Computed properties of CoCrH6 (R-3)

This crystal was built from CoCrF6 (R-3; itself a constructed crystal) by replacing F by H.

How was it computed?
Structure relaxed by r2SCAN in the program VASP. Also run on that structure: the hybrid HSE06 (VASP). Relaxed separately: PBEsol (GPAW).

Computing times, on virtual CPUs of a shared Intel Xeon server
Method | k-points | One run
r2SCAN (VASP) | 9×9×9 | not given
PBEsol (GPAW) | 9×9×9 | 2 min on 4 CPUs
HSE06 (VASP) | 8×8×8 | not given
HSE03 (VASP) | 5×5×5 | not given
RPA@r2SCAN (VASP) | n/a | not given
PBEsol+DMFT (w2dynamics) | 10×10×10 | not given
One run is the wall time to compute the 8-atom cell from scratch, at fixed geometry with those k-points, plus any analysis of its bands, orbitals and charges, which differs between methods. HSE06 (VASP) takes its exact exchange from every second k-point along each axis. The RPA's time for a cell covers about twenty starts of its program, on the primitive cell and several k-meshes, which count as one run. DMFT's k-points and times are for primitive cells, which can have fewer atoms, and one run covers its bands and all the iterations of its loop.

A machine-learned potential finds that this structure, once disturbed, distorts and gains at least 37 meV per atom. Optical values are for the mean permittivity over polarisations, from direct transitions, broadened by 0.1 eV or more, and lack excitons, local fields and phonons. They have a k-mesh of their own (14×14×14), which can leave them a few per cent off. For HSE06 they come from the transitions of r2SCAN, all moved by the difference between the direct gaps, which can jump by a few tenths of an eV where that gap changes its k-point or its bands. The onset of absorption is not the band gap. In tests on known crystals, it was typically 23% too low in PBEsol and 8% too low in r2SCAN, but 9% too high with the hybrid HSE06. Bulk CoCrH6 was computed with one antiparallel order, which can lower its symmetry. At its relaxed geometry under PBEsol, the parallel order ends within 15 meV per magnetic atom, so the true order is left open.

Where are the atoms?
The crystal is trigonal, R-3 (No. 148, hexagonal axes), with a = 4.073 Å, c = 10.684 Å. Its sites are H 18f (0.3252, 0.0283, 0.0791); Cr 3b (0, 0, 1/2); Co 3a (0, 0, 0).

What does the calculation predict?
Property | Method and value
Band gap (eV) | r2SCAN gives 0.72, HSE06 gives 1.34, PBEsol gives 0.00
Formation energy (eV/atom) | r2SCAN gives 0.154
Spin moment per atom (μB) | r2SCAN gives 0.38, HSE06 gives 0.38, PBEsol gives 0.38
Volume per atom (Å³) | r2SCAN gives 6.40, PBEsol gives 5.76
Onset of strong absorption (10 per μm), in eV | r2SCAN gives 1.32, HSE06 gives 1.66
Reflectance at 589 nm (%) | r2SCAN gives 37.5, HSE06 gives 36.4, PBEsol gives 39.3

In r2SCAN the valence edge is mainly H s and Co p; the conduction edge is mainly Co d and Cr d. SOGGA11 in the program VASP disagrees on the formation energy, giving 0.338 eV/atom. RPA@r2SCAN in the program VASP disagrees on the formation energy, giving 0.281 eV/atom. Dynamical mean-field theory (PBEsol+DMFT in w2dynamics; U = 8.1 eV and J = 0.88 eV on Co d; U = 5.7 eV and J = 0.7 eV on Cr d) describes the paramagnet at 600 K. Such results depend on U and J. The paramagnet is a bad metal, in which d electrons of Cr scatter too strongly to form quasiparticles, so it has no mass enhancement. It has unscreened d moments of up to 3.3 μB.

What is known of its stability?
In r2SCAN it is unstable against its elements. The RPA's numerical error is about 5 meV per atom in a crystal with a clear gap and 15 in one without (40 in a magnetic metal), or at times three times that, so it doesn't resolve smaller differences. Its formation energies count from magnetic elements whose own energies can be 0.1 to 0.2 eV per atom off. In RPA@r2SCAN (VASP), at the r2SCAN geometry, this crystal's formation energy from the elements is 0.281 eV/atom.